Relaxed structures: Ima2 Ba2In2O5(100) on F-43m CdSe(100)

1 cell of Ba2In2O5(100) on 2 of CdSe(100), with [010] along [001]; the film is strained by +2.5% and +0.0% in the plane and −1.0% along its normal. The learned potential PET-MAD placed the film on the substrate, for up to three pairs of terminations. DFT then relaxed up to 6 Å on each side of the interface, with the rest of the substrate held and the rest of the film rigid, and the same atoms of each slab alone.

The interface (12 Ba, 16 Cd, 12 In, 30 O and 16 Se atoms), relaxed in r2SCAN+rVV10:
86
Lattice="4.3211 4.3211 0 -4.3211 4.3211 0 0 0 61.44" pbc="T T F"
Cd 4.313 4.314 6.565
Se -1.885 4.318 6.683
Se 1.869 4.32 6.683
Cd 2.156 2.158 8.24
Cd 2.156 6.48 8.243
Se -0.004 2.148 9.79
Se -0.006 6.495 9.791
Cd 0 0 11.307
Cd 0 4.321 11.307
Se -2.16 4.321 12.835
Se 2.16 4.321 12.835
Cd -2.161 2.161 14.363
Cd 2.161 2.161 14.363
Se 0 2.161 15.891
Se 0 6.482 15.891
Cd 0 0 17.418
Cd 0 4.321 17.418
Se -2.16 4.321 18.946
Se 2.16 4.321 18.946
Cd -2.161 2.161 20.474
Cd 2.161 2.161 20.474
Se 0 2.161 22.001
Se 0 6.482 22.001
Cd 0 0 23.529
Cd 0 4.321 23.529
Se -2.154 4.311 25.041
Se 2.157 4.31 25.052
Cd -2.159 2.159 26.571
Cd -2.17 6.461 26.573
Se -0.002 2.116 28.095
Se -0.001 6.48 28.076
In -4.019 4.287 29.619
Cd -0.09 4.304 29.645
O -2.122 4.3 30.184
O 3.832 4.269 31.459
O 0.601 4.342 31.593
Ba -2.087 2.112 31.92
Ba -2.089 6.48 31.923
O 0.099 2.121 33.608
O -2.089 4.271 33.599
In 0.106 4.296 33.739
In -4.265 4.296 33.773
O 0.086 6.471 33.768
O 2.245 4.277 34.011
Ba -1.986 2.178 35.539
Ba -2.11 6.374 35.54
O 0.216 0.318 35.997
O -0.249 4.153 35.998
O 2.254 3.298 37.875
In 0.492 4.439 37.874
O 1.093 6.45 37.873
In -0.054 8.208 37.874
O 0.217 0.32 39.749
O -0.254 4.156 39.749
Ba -1.983 2.176 40.208
Ba -2.11 6.374 40.21
O 2.244 4.267 41.87
O 0.125 6.467 41.864
In -4.233 4.302 42.004
In 0.087 4.303 42.005
O 0.123 2.146 42.143
O -2.077 4.267 42.139
Ba 2.211 6.374 43.8
Ba -1.986 6.499 43.8
O 4.072 4.153 44.258
O 0.216 4.639 44.258
O 1.093 2.129 46.133
O -2.067 3.298 46.136
In -0.054 3.887 46.135
In -3.829 4.439 46.135
O 4.067 4.156 48.01
O 0.217 4.641 48.009
Ba 2.211 6.374 48.47
Ba -1.983 6.497 48.468
O -2.101 4.288 50.056
O 0.105 2.122 50.154
In -4.225 4.305 50.177
In 0.121 4.319 50.333
O 2.3 4.292 50.441
O 0.159 6.511 50.38
Ba -1.934 2.296 52.047
Ba -2.036 6.304 52.191
O -0.3 4.225 52.367
O -3.898 4.465 52.665
In -0.316 8.236 54.401
O 2.6 2.739 54.882

The strained slab of Ima2 Ba2In2O5(100) alone (12 Ba, 12 In and 30 O atoms), relaxed in r2SCAN+rVV10:
54
Lattice="4.3211 4.3211 0 -4.3211 4.3211 0 0 0 40.32" pbc="T T F"
O 1.736 1.754 7.244
In -3.757 4.773 7.888
O -0.109 8.288 9.5
O 0.15 4.682 9.877
Ba -1.881 6.428 10.105
Ba 2.088 6.304 10.199
O 0.114 2.076 11.796
O -2.118 4.214 11.871
In 0.074 4.249 11.914
In -4.227 4.291 12.1
O 2.278 4.274 12.067
O 0.101 6.487 12.163
Ba -1.979 2.174 13.788
Ba -2.103 6.369 13.789
O 0.223 0.314 14.247
O -0.242 4.149 14.247
O 2.261 3.293 16.125
In 0.499 4.435 16.124
O 1.099 6.446 16.122
In -0.047 8.203 16.123
O 0.224 0.316 17.998
O -0.247 4.152 17.999
Ba -1.977 2.172 18.457
Ba -2.103 6.37 18.459
O 2.25 4.263 20.119
O 0.132 6.463 20.113
In -4.227 4.297 20.253
In 0.094 4.298 20.254
O 0.13 2.142 20.392
O -2.07 4.263 20.389
Ba 2.218 6.369 22.05
Ba -1.979 6.495 22.049
O 4.079 4.149 22.508
O 0.223 4.635 22.507
O 1.099 2.124 24.383
O -2.06 3.293 24.385
In -0.047 3.882 24.384
In -3.822 4.435 24.384
O 4.074 4.152 26.259
O 0.224 4.637 26.259
Ba 2.218 6.37 26.72
Ba -1.976 6.493 26.718
O -2.094 4.284 28.305
O 0.111 2.118 28.403
In -4.218 4.301 28.426
In 0.128 4.315 28.582
O 0.166 6.507 28.629
O 2.307 4.288 28.69
Ba -1.927 2.292 30.296
Ba -2.029 6.3 30.44
O -0.293 4.221 30.617
O -3.892 4.46 30.914
In -0.309 8.232 32.65
O 2.607 2.735 33.132

The interface (12 Ba, 16 Cd, 12 In, 30 O and 16 Se atoms), relaxed in r2SCAN+rVV10:
86
Lattice="4.3211 4.3211 0 -4.3211 4.3211 0 0 0 64" pbc="T T F"
Se 2.143 4.314 7.027
Cd 2.156 2.676 8.911
Cd 2.163 5.965 8.9
Se -0.008 2.163 10.364
Se -0.001 6.483 10.357
Cd -4.298 4.322 11.904
Cd -0.021 4.327 11.907
Se -2.16 4.321 13.425
Se 2.16 4.321 13.425
Cd -2.161 2.161 14.953
Cd 2.161 2.161 14.953
Se 0 2.161 16.48
Se 0 6.482 16.48
Cd 0 0 18.008
Cd 0 4.321 18.008
Se -2.16 4.321 19.536
Se 2.16 4.321 19.536
Cd -2.161 2.161 21.064
Cd 2.161 2.161 21.064
Se 0 2.161 22.591
Se 0 6.482 22.591
Cd 0 0 24.119
Cd 0 4.321 24.119
Se -2.16 4.321 25.647
Se 2.16 4.321 25.647
Cd 2.063 2.174 27.151
Cd 2.118 6.464 27.173
Se -0.071 6.584 28.646
Se -0.038 2.058 28.742
Cd 0.272 4.363 30.004
Cd -3.631 4.264 30.253
In 2.191 4.533 31.814
Se -1.627 3.519 31.882
O 4.147 4.32 32.192
O -1.822 4.469 33.415
O 1.716 4.119 33.755
Ba 0.038 6.454 33.941
Ba 0.208 1.934 34
O 2.209 6.383 35.667
O 0.074 8.516 35.711
In -2.06 4.174 35.923
In 2.179 4.205 35.851
O -2.078 6.314 35.872
O 0.051 4.198 36.134
Ba -0.037 1.982 37.64
Ba 0.088 6.427 37.639
O -2.258 3.843 38.098
O 2.549 4.308 38.098
O 1.208 2.025 39.975
In 1.797 4.038 39.974
In -1.972 4.584 39.975
O 0.039 5.184 39.973
O -2.255 3.838 41.85
O 2.551 4.309 41.849
Ba -0.037 1.982 42.31
Ba 0.086 6.43 42.308
O 0.056 4.217 43.965
O -2.144 6.335 43.97
In -2.108 4.179 44.105
In 2.212 4.18 44.104
O 2.177 6.336 44.24
O 0.056 8.536 44.243
Ba 0.088 2.106 45.9
Ba -0.037 6.303 45.901
O 2.063 3.843 46.359
O -1.772 4.308 46.358
O 0.039 0.863 48.234
In -2.524 4.038 48.235
In 2.35 4.584 48.235
O 1.208 6.346 48.236
O 2.066 3.838 50.11
O -1.77 4.309 50.11
Ba 0.086 2.109 50.569
Ba -0.037 6.303 50.571
O 2.198 6.312 52.156
In 2.215 4.188 52.277
O 0.032 8.518 52.254
In -2.092 4.213 52.433
O 0.1 4.251 52.48
O -2.119 6.392 52.541
Ba 0.207 6.479 54.147
Ba -0.107 2.055 54.291
O -2.186 3.792 54.468
O 2.374 4.515 54.765
In 1.825 3.776 56.501
O 0.649 2.37 56.983
